Relaxed point defects in Sc2LiC (P3m1)

Each is one defect in a periodic cell, named by the atoms that it adds and removes. Nearby atoms may have rearranged, and its site needn't be the most stable one. Unless it was free, the lattice is the bulk crystal's, which may come from another functional.

O in place of one C atom (C26Li27OSc54, net moment 27.6 μB), relaxed in r2SCAN:
108
Lattice="-10.0167 0 0 5.0084 -8.6748 0 -15.0251 8.6748 24.2114" pbc="T T T"
Sc -6.674 -5.781 0.042
Sc 0.001 -5.781 0.042
Sc -3.337 -5.734 0.012
Sc -8.345 -2.887 0.042
Sc -5.005 -2.888 0.048
Sc -1.669 -2.887 0.048
Sc -6.636 -0.02 0.012
Sc -3.337 0.001 0.048
Sc -0.038 -0.02 0.012
O -3.336 -7.707 1.505
C -0.03 -7.704 1.491
C 3.374 -7.704 1.49
C -4.993 -4.846 1.49
C -1.68 -4.846 1.491
C 1.672 -4.816 1.484
C -6.695 -1.898 1.49
C -3.337 -1.924 1.509
C 0.022 -1.898 1.49
Sc -5.005 -6.746 2.542
Sc -1.667 -6.744 2.542
Sc 1.672 -6.729 2.539
Sc -6.688 -3.859 2.539
Sc 0.015 -3.86 2.539
Sc -8.346 -0.959 2.542
Sc -3.337 -3.865 2.553
Sc -5.017 -0.954 2.553
Sc -1.655 -0.954 2.554
Li -9.991 0.015 5.446
Li -6.656 -5.792 5.475
Li -3.336 -5.805 5.452
Li -0.014 -5.791 5.471
Li -8.344 -2.867 5.475
Li -6.696 0.014 5.452
Li -4.983 -2.877 5.556
Li -1.692 -2.874 5.553
Li -3.335 -0.028 5.553
Sc -8.346 -4.819 8.049
Sc -5.004 -4.821 8.074
Sc -1.67 -4.824 8.068
Sc -10.014 -1.919 8.07
Sc -6.676 -1.924 8.074
Sc -3.338 -1.928 8.106
Sc -11.677 0.961 8.07
Sc -8.346 0.964 8.061
Sc -5.012 0.965 8.068
Li -10.012 -3.857 10.637
Li -6.682 -3.859 10.641
Li -8.347 -0.955 10.644
Li -13.354 1.931 10.637
Li -10.008 1.922 10.644
Li -6.682 1.924 10.643
Li -3.333 -3.87 10.66
Li -11.673 -0.957 10.659
Li -5.017 -0.953 10.66
Sc -11.683 -2.893 13.432
Sc -8.346 -2.892 13.432
Sc -5.006 -2.893 13.432
Sc -13.353 0 13.432
Sc -10.014 -0.001 13.433
Sc -6.676 0 13.433
Sc -15.023 2.89 13.431
Sc -11.684 2.89 13.432
Sc -8.345 2.89 13.433
C -13.354 -1.929 14.641
C -10.014 -1.929 14.643
C -6.676 -1.929 14.642
C -15.023 0.963 14.643
C -11.684 0.963 14.643
C -8.345 0.963 14.644
C -16.692 3.854 14.643
C -13.354 3.854 14.643
C -10.015 3.854 14.642
Sc -15.023 -0.965 15.861
Sc -11.684 -0.965 15.862
Sc -8.345 -0.965 15.862
Sc -16.692 1.927 15.862
Sc -13.354 1.927 15.862
Sc -10.014 1.927 15.862
Sc -18.362 4.819 15.861
Sc -15.023 4.818 15.862
Sc -11.684 4.818 15.861
Li -16.699 0.003 18.691
Li -13.354 -0.006 18.694
Li -10.008 0.003 18.691
Li -18.362 2.883 18.691
Li -15.032 2.886 18.692
Li -11.675 2.886 18.692
Li -20.027 5.785 18.694
Li -16.697 5.785 18.694
Li -13.354 5.793 18.692
Sc -18.362 0.967 21.77
Sc -15.022 0.972 21.761
Sc -11.684 0.972 21.761
Sc -20.035 3.857 21.761
Sc -16.688 3.857 21.761
Sc -13.353 3.859 21.757
Sc -21.705 6.748 21.761
Sc -15.019 6.748 21.761
Sc -18.362 6.75 21.765
C -20.019 1.924 22.834
C -16.704 1.924 22.834
C -13.353 1.927 22.798
C -21.697 4.824 22.798
C -18.362 4.815 22.816
C -15.026 4.824 22.798
C -23.37 7.728 22.834
C -20.038 7.718 22.816
C -16.686 7.718 22.816
